Relaxed point defects in LiGaSi2O6 (C2/c)

Each is one defect in a periodic cell, named by the atoms that it adds and removes. Nearby atoms may have rearranged, and its site needn't be the most stable one. Unless it was free, the lattice is the bulk crystal's, which may come from another functional.

One O vacancy (Ga12Li12O71Si24), relaxed in r2SCAN+rVV10:
119
Lattice="1.8168 -8.5504 -4.9393 -2.9475 12.8256 -4.9393 8.398 12.8256 -9.8787" pbc="T T T"
O 7.17 13.537 -16.578
O 7.336 10.773 -16.429
Si 7.871 9.304 -16.101
Ga 5.917 11.983 -16.058
Li 5.889 15.021 -16.068
Ga 6.23 20.144 -16.079
O 4.627 13.545 -15.533
O 6.865 17.143 -15.069
O 6.941 8.535 -15.018
O 3.988 17.068 -14.589
O 6.283 12.08 -14.114
O 6.307 20.662 -14.114
O 6.416 6.277 -13.963
O 6.422 14.848 -13.99
Li 9.76 6.158 -13.836
Si 6.94 16.322 -13.661
Si 7.003 7.718 -13.603
Li 4.989 10.601 -13.572
Si 7.826 11.998 -13.55
Ga 4.995 13.656 -13.594
Li 5.005 19.202 -13.572
Ga 4.976 22.237 -13.615
O 8.369 10.531 -13.217
O 3.574 14.848 -13.199
O 8.567 7.693 -13.063
O 3.716 12.119 -13.076
O 3.728 20.653 -13.065
O 6.052 8.494 -12.552
O 5.979 17.05 -12.575
O 7.85 4.342 -12.132
O 3.1 8.575 -12.124
O 7.868 12.786 -12.128
O 3.094 17.112 -12.105
O 5.352 5.024 -11.623
O 0.76 6.532 -11.564
O 5.445 10.77 -11.551
O 5.361 13.539 -11.649
O 5.497 2.256 -11.49
Si 6.041 0.787 -11.177
Si 1.28 5.068 -11.19
Si 6.057 9.342 -11.161
Si 1.254 13.606 -11.163
Ga 4.073 3.443 -11.103
Li 4.087 6.531 -11.11
Si 2.137 9.34 -11.069
Li 8.838 10.665 -11.128
Ga 4.073 11.99 -11.124
Si 6.901 13.569 -11.094
Li 4.093 15.054 -11.098
Si 6.892 5.07 -11.047
Si 2.134 17.883 -11.048
O 7.466 15.032 -10.786
O 7.496 6.517 -10.709
O 2.644 10.813 -10.736
O 2.67 19.35 -10.733
O 2.813 4.999 -10.597
O 2.797 13.558 -10.594
O 7.544 9.395 -10.539
O 5.07 0.014 -10.131
O 0.295 4.387 -10.098
O 5.072 8.556 -10.124
O 2.207 8.53 -9.66
O 6.942 12.802 -9.655
O 2.198 17.078 -9.638
O -0.288 7.766 -9.161
O 4.44 12.095 -9.171
O 4.431 3.544 -9.144
O 4.597 -2.237 -9.008
O 4.614 6.293 -9.019
O -0.158 10.529 -8.997
O -0.227 2.146 -8.935
Si 5.126 -0.764 -8.704
Si 0.312 3.62 -8.667
Si 5.14 7.768 -8.706
Si 0.365 12.008 -8.694
Li 3.127 2.067 -8.601
Si 5.98 3.486 -8.581
Ga 3.189 5.111 -8.636
Si 1.257 7.769 -8.598
Li 3.185 10.599 -8.642
Si 5.972 12.05 -8.581
Ga 3.163 13.662 -8.641
Si 1.21 16.323 -8.596
O 1.724 14.846 -8.275
O 1.803 6.319 -8.245
O 6.503 10.598 -8.196
O 1.855 3.609 -8.089
O 1.902 12.094 -8.116
O 4.161 0.01 -7.655
O -0.625 4.561 -7.686
O 4.172 8.541 -7.654
O -0.602 12.761 -7.63
O 1.299 0.156 -7.203
O 1.309 8.576 -7.185
O 3.543 -3.558 -6.689
O 3.538 4.999 -6.674
O -1.192 9.135 -6.68
O 3.637 2.242 -6.533
Ga 2.286 -5.111 -6.202
Ga 2.237 3.469 -6.164
Si -0.638 5.256 -6.19
Li 2.308 6.53 -6.162
Li 2.283 -2.082 -6.126
Si 0.3 0.822 -6.112
Si 0.343 9.31 -6.11
O 0.798 2.3 -5.751
O 0.827 10.79 -5.772
O 1.017 -3.594 -5.651
O 0.922 5.136 -5.638
O 3.253 -0.031 -5.18
O 0.383 -0.041 -4.73
O 0.413 8.47 -4.718
O 2.617 3.594 -4.237
Ga 1.373 -3.519 -3.689
Li 1.349 2.1 -3.717
Ga 1.335 5.154 -3.699
Si -0.576 7.805 -3.609
O 0.081 3.583 -3.208
O -0.058 6.347 -3.216
